Relaxed structures: Cu3CSe

A uniaxial stress strained Cu3CSe along [010]. Positive strain is tensile. Indices refer to the conventional cell of the ordered crystal (Amm2). The atoms and the rest of the lattice relaxed, so that the only stress is the imposed one.

Cu3CSe (Amm2), -1.6% uniaxial strain along [010], relaxed in PBE (VASP):
{"group": "Amm2", "cell": {"a": 3.996, "b": 6.036, "c": 5.396}, "sites": [["C", "2b", 0.5, 0, 0.1066], ["Cu", "2a", 0, 0, 0.1586], ["Cu", "4e", 0.5, 0.2202, 0.816], ["Se", "2a", 0, 0, 0.6204]]}

Cu3CSe (Amm2), -0.8% uniaxial strain along [010], relaxed in PBE (VASP):
{"group": "Amm2", "cell": {"a": 3.992, "b": 6.085, "c": 5.364}, "sites": [["C", "2b", 0.5, 0, 0.1071], ["Cu", "2a", 0, 0, 0.1576], ["Cu", "4e", 0.5, 0.2201, 0.8158], ["Se", "2a", 0, 0, 0.6213]]}

Cu3CSe (Amm2), +0.8% uniaxial strain along [010], relaxed in PBE (VASP):
{"group": "Amm2", "cell": {"a": 3.977, "b": 6.184, "c": 5.312}, "sites": [["C", "2b", 0.5, 0, 0.1077], ["Cu", "2a", 0, 0, 0.1564], ["Cu", "4e", 0.5, 0.2201, 0.8155], ["Se", "2a", 0, 0, 0.6226]]}

Cu3CSe (Amm2), +1.6% uniaxial strain along [010], relaxed in PBE (VASP):
{"group": "Amm2", "cell": {"a": 3.972, "b": 6.233, "c": 5.287}, "sites": [["C", "2b", 0.5, 0, 0.1081], ["Cu", "2a", 0, 0, 0.1555], ["Cu", "4e", 0.5, 0.2202, 0.8153], ["Se", "2a", 0, 0, 0.6234]]}

Cu3CSe (Amm2), +1.6% uniaxial strain along [010], other dimensions held, relaxed in PBE (VASP):
{"group": "Amm2", "cell": {"a": 3.985, "b": 6.233, "c": 5.338}, "sites": [["C", "2b", 0.5, 0, 0.1075], ["Cu", "2a", 0, 0, 0.158], ["Cu", "4e", 0.5, 0.2197, 0.8145], ["Se", "2a", 0, 0, 0.6231]]}
